Relaxed surfaces of AlBe2Ir3 (P-3m1)

Miller indices refer to the conventional cell with roughly a = 4.0 Å, c = 4.9 Å. A slab's termination, or an adsorbate's site, needn't be the most stable one. Unless it was free, the lattice is the bulk crystal's, which may come from another functional.

A (01-12) slab (6 Al, 12 Be and 18 Ir atoms), relaxed in r2SCAN:
36
Lattice="4.0457 0 0 0 8.5941 0 0 0 24.5547" pbc="T T F"
Al 0 8.566 7.065
Ir 2.023 1.476 7.203
Be 0 2.852 7.347
Ir 2.023 4.324 7.265
Ir 2.023 7.041 7.288
Be 0 5.701 7.379
Al 2.023 2.841 9.245
Ir 0 4.298 9.238
Ir 0 7.177 9.241
Be 2.023 8.565 9.201
Ir 0 1.359 9.278
Be 2.023 5.721 9.267
Ir 2.023 7.179 11.212
Ir 2.023 1.41 11.264
Be 0 2.831 11.266
Ir 2.023 4.25 11.31
Al 0 5.726 11.266
Be 0 8.578 11.271
Ir 0 1.44 13.245
Be 2.023 2.859 13.289
Ir 0 4.28 13.29
Be 2.023 5.706 13.284
Ir 0 7.105 13.342
Al 2.023 8.558 13.288
Ir 2.023 1.392 15.317
Al 0 2.849 15.31
Ir 2.023 4.331 15.277
Ir 2.023 7.107 15.313
Be 0 8.563 15.287
Be 0 5.719 15.354
Be 2.023 2.838 17.207
Be 2.023 8.583 17.176
Ir 0 1.366 17.29
Ir 0 7.243 17.267
Ir 0 4.215 17.352
Al 2.023 5.718 17.49

A (11-20) slab (6 Al, 12 Be and 18 Ir atoms), relaxed in r2SCAN:
36
Lattice="4.9754 0 0 0 7.0074 0 0 0 24.4343" pbc="T T F"
Al 0 3.504 7.048
Ir 0.869 1.126 7.18
Ir 2.488 3.504 7.247
Ir 4.107 5.881 7.18
Be 3.292 1.185 7.292
Be 1.683 5.822 7.292
Al 0 0 9.195
Ir 2.488 0 9.225
Be 1.65 2.307 9.178
Ir 4.103 2.353 9.187
Ir 0.872 4.655 9.187
Be 3.325 4.7 9.178
Ir 0.886 1.171 11.209
Be 3.318 1.179 11.199
Al 0 3.504 11.215
Ir 2.488 3.504 11.201
Be 1.657 5.829 11.199
Ir 4.09 5.837 11.209
Al 0 0 13.22
Ir 2.488 0 13.233
Be 1.657 2.325 13.236
Ir 4.09 2.333 13.225
Ir 0.886 4.675 13.225
Be 3.318 4.683 13.236
Ir 0.872 1.151 15.247
Al 0 3.504 15.239
Ir 2.488 3.504 15.209
Ir 4.103 5.856 15.247
Be 3.325 1.197 15.257
Be 1.65 5.811 15.257
Be 1.683 2.318 17.142
Be 3.292 4.689 17.142
Ir 2.488 0 17.188
Ir 4.107 2.377 17.254
Ir 0.869 4.63 17.254
Al 0 0 17.386

A (10-11) slab (5 Al, 10 Be and 15 Ir atoms), relaxed in r2SCAN with the first 12 atoms held:
30
Lattice="4.0457 0 0 2.0229 6.0852 0 0 0 27.2445" pbc="T T F"
Al 4.046 0.033 11.49
Be 2.023 2.063 11.491
Be 4.046 4.089 11.489
Ir 4.046 2.067 12.922
Ir 2.023 4.049 12.889
Ir 2.023 0.085 12.955
Be 4.046 0.046 14.355
Be 2.023 2.072 14.354
Al 4.046 4.101 14.354
Ir 2.023 0.05 15.787
Ir 4.046 2.032 15.754
Ir 2.023 4.153 15.819
Ir 4.046 2.1 7.237
Ir 4.046 5.925 7.328
Ir 2.023 4.278 7.355
Al 2.023 2.046 8.556
Be 4.046 0.151 8.665
Be 4.046 4.02 8.696
Ir 2.023 0 10.05
Ir 4.046 2.102 10.105
Ir 2.023 4.072 10.085
Be 4.046 0.043 17.186
Al 2.023 2.09 17.193
Be 4.046 4.121 17.204
Ir 2.023 0.035 18.693
Ir 4.046 2.103 18.749
Ir 2.023 4.117 18.717
Be 4.046 4.103 19.735
Be 2.023 2.097 19.759
Al 4.046 0.059 20.045

A (10-12) slab (6 Al, 12 Be and 18 Ir atoms), relaxed in r2SCAN:
36
Lattice="4.0457 0 0 0 8.5941 0 0 0 25.8166" pbc="T T F"
Ir 0 5.5 7.411
Be 2.023 0.723 7.499
Al 0 2.967 7.766
Ir 2.023 7.006 7.896
Ir 0 0.46 8.388
Be 2.023 4.743 8.715
Ir 2.023 2.422 9.123
Be 0 6.755 9.328
Ir 0 4.279 9.89
Al 2.023 8.589 9.86
Be 0 1.933 10.49
Ir 2.023 6.204 10.57
Be 2.023 3.837 11.207
Ir 0 8.177 11.287
Ir 2.023 1.453 11.871
Al 0 5.74 11.921
Ir 0 3.325 12.51
Be 2.023 7.663 12.587
Be 0 1.002 13.23
Ir 2.023 5.34 13.306
Al 2.023 2.925 13.895
Ir 0 7.212 13.946
Ir 2.023 0.488 14.529
Be 0 4.828 14.61
Ir 0 2.461 15.247
Be 2.023 6.732 15.327
Ir 2.023 4.386 15.926
Al 0 0.076 15.957
Be 2.023 1.91 16.488
Ir 0 6.243 16.693
Be 0 3.921 17.101
Ir 2.023 8.205 17.429
Ir 0 1.658 17.921
Al 2.023 5.697 18.051
Be 0 7.942 18.317
Ir 2.023 3.165 18.406

A (20-21) slab (14 Al, 28 Be and 42 Ir atoms), relaxed in r2SCAN:
84
Lattice="8.0914 0 0 2.0229 10.5496 0 0 0 25.8869" pbc="T T F"
Ir 8.085 2.068 7.384
Ir 2.034 0.515 7.897
Ir 6.053 0.494 7.882
Al 8.088 4.557 7.874
Be 2.021 6.916 7.867
Be 6.069 6.98 7.873
Al 4.045 4.784 8.034
Ir 6.061 9.247 8.247
Ir 2.03 9.136 8.296
Be 1.966 2.708 8.72
Be 6.119 2.705 8.718
Ir 8.097 7.026 8.788
Ir 4.039 7.106 8.787
Be 4.047 0.856 9.229
Be 8.089 0.843 9.3
Ir 1.994 5.097 9.269
Ir 6.095 5.123 9.261
Al 4.042 9.404 9.685
Al 8.092 9.357 9.655
Ir 4.044 3.091 9.797
Ir 8.089 3.129 9.929
Be 2.016 7.492 10.17
Be 6.073 7.488 10.162
Ir 6.05 1.192 10.539
Ir 2.04 1.203 10.559
Be 4.048 5.522 10.693
Be 8.089 5.498 10.728
Ir 6.073 9.849 11.072
Ir 2.015 9.851 11.096
Al 6.05 3.548 11.282
Al 2.038 3.556 11.291
Ir 4.045 7.79 11.555
Ir 8.092 7.789 11.561
Be 4.062 1.581 11.884
Be 8.074 1.594 11.876
Ir 2.027 5.894 12.083
Ir 6.064 5.89 12.078
Be 4.046 10.182 12.438
Be 8.089 10.201 12.439
Ir 4.043 3.974 12.662
Ir 8.093 3.969 12.666
Al 6.066 8.226 12.936
Al 2.025 8.219 12.951
Ir 2.025 1.921 13.225
Ir 6.067 1.926 13.221
Be 8.094 6.243 13.448
Be 4.045 6.262 13.449
Ir 0.005 0.005 13.809
Ir 4.041 0.001 13.804
Be 2.007 4.314 14.003
Be 6.086 4.301 14.011
Ir 4.046 8.655 14.332
Ir 8.091 8.656 14.326
Al 4.03 2.339 14.596
Al 8.11 2.347 14.604
Ir 2.019 6.595 14.815
Ir 6.076 6.594 14.791
Be 2.021 0.373 15.194
Be 6.071 0.397 15.158
Ir 4.029 4.692 15.328
Ir 8.11 4.703 15.348
Be 2.018 8.956 15.725
Be 6.075 8.953 15.717
Ir 6.071 2.766 15.958
Ir 2.025 2.804 16.09
Al 4.049 7.04 16.202
Al 8.091 7.088 16.231
Ir 4.075 0.798 16.618
Ir 8.065 0.772 16.626
Be 6.071 5.052 16.587
Be 2.022 5.039 16.658
Ir 4.052 9.339 17.1
Ir 8.086 9.419 17.099
Be 4.103 3.187 17.167
Be 8.041 3.19 17.169
Ir 2.03 7.198 17.64
Ir 6.062 7.308 17.591
Al 2.024 1.111 17.853
Al 6.072 1.338 18.013
Ir 4.034 5.38 17.989
Ir 8.107 5.401 18.005
Be 2.022 9.464 18.014
Be 6.07 9.529 18.02
Ir 6.075 3.827 18.503
